Cs2TeF4Br2 (I4/mmm)

This crystal was built from Rb2SeF4Br2 (I4/mmm; itself a constructed crystal) by replacing Se by Te, then replacing Rb by Cs.

We optimised the atoms and lattice with plane-wave r2SCAN in our DFT code, keeping the symmetry. We then ran TASK (VASP) on the result. For comparison we relaxed it with the hybrid HSE06 (our DFT code) and PBEsol (our DFT code).

Computing times, on virtual CPUs of a shared AMD EPYC server
Method | k-points | One run
r2SCAN (our DFT code) | 5×5×5 | 48 s on 1 CPU
PBEsol (our DFT code) | 5×5×5 | 22 s on 1 CPU
TASK (VASP) | 5×5×5 | not given
HSE12 (VASP) | 3×3×3 | not given
HSE06 (our DFT code) | 3×3×3 | 59 s on 1 CPU
One run is the wall time to compute the 9-atom cell from scratch, at fixed geometry with those k-points, plus any analysis of its bands, orbitals and charges, which differs between methods. Semilocal runs correct the energies, forces and stresses of HSE12 (VASP) and HSE06 (our DFT code) for a coarse k-mesh, and a single run's time leaves them out.

Spin-orbit coupling is left out of the properties listed below, though the crystal holds Te. The formation energy's elemental references include the Br2 molecule. TASK is a meta-GGA for band gaps, whose exchange depends strongly on the kinetic energy density, with LDA correlation. The HSE06 k-mesh is coarse, which can put its gap about 0.05 eV off.

The crystal is tetragonal, I4/mmm (No. 139), with a = 7.675 Å, c = 9.686 Å. Its sites are F 8i (0, 0.269, 0); Te 2a (0, 0, 0); Br 4e (0, 0, 0.287); Cs 4d (0, 1/2, 1/4). Cs has 4 F at 3.00 Å; Te has 2 Br at 2.78 and 4 F at 2.06 Å.

Property | r2SCAN | HSE06 | PBEsol | TASK
Band gap (eV) | 2.76 | 3.40 | 2.61 | 3.20
Formation energy (eV/atom) | −2.192 | −2.075 | −2.078 | n/a
Volume per atom (Å³) | 31.70 | 32.63 | 31.04 | n/a
Mean static permittivity | n/a | n/a | 6.8 | n/a
Bulk modulus (GPa) | n/a | 11 | 12 | n/a
Mean electronic permittivity | 2.64 | n/a | 2.77 | n/a
Shear modulus (GPa) | n/a | 3 | 3 | n/a
Debye temperature from elasticity (K) | n/a | 102 | 99 | n/a

In r2SCAN the gap is direct; the valence edge is mainly Br p, F p and Te s; the conduction edge is mainly Te p and Br p.

At 0 K, r2SCAN finds no imaginary vibration at the zone centre.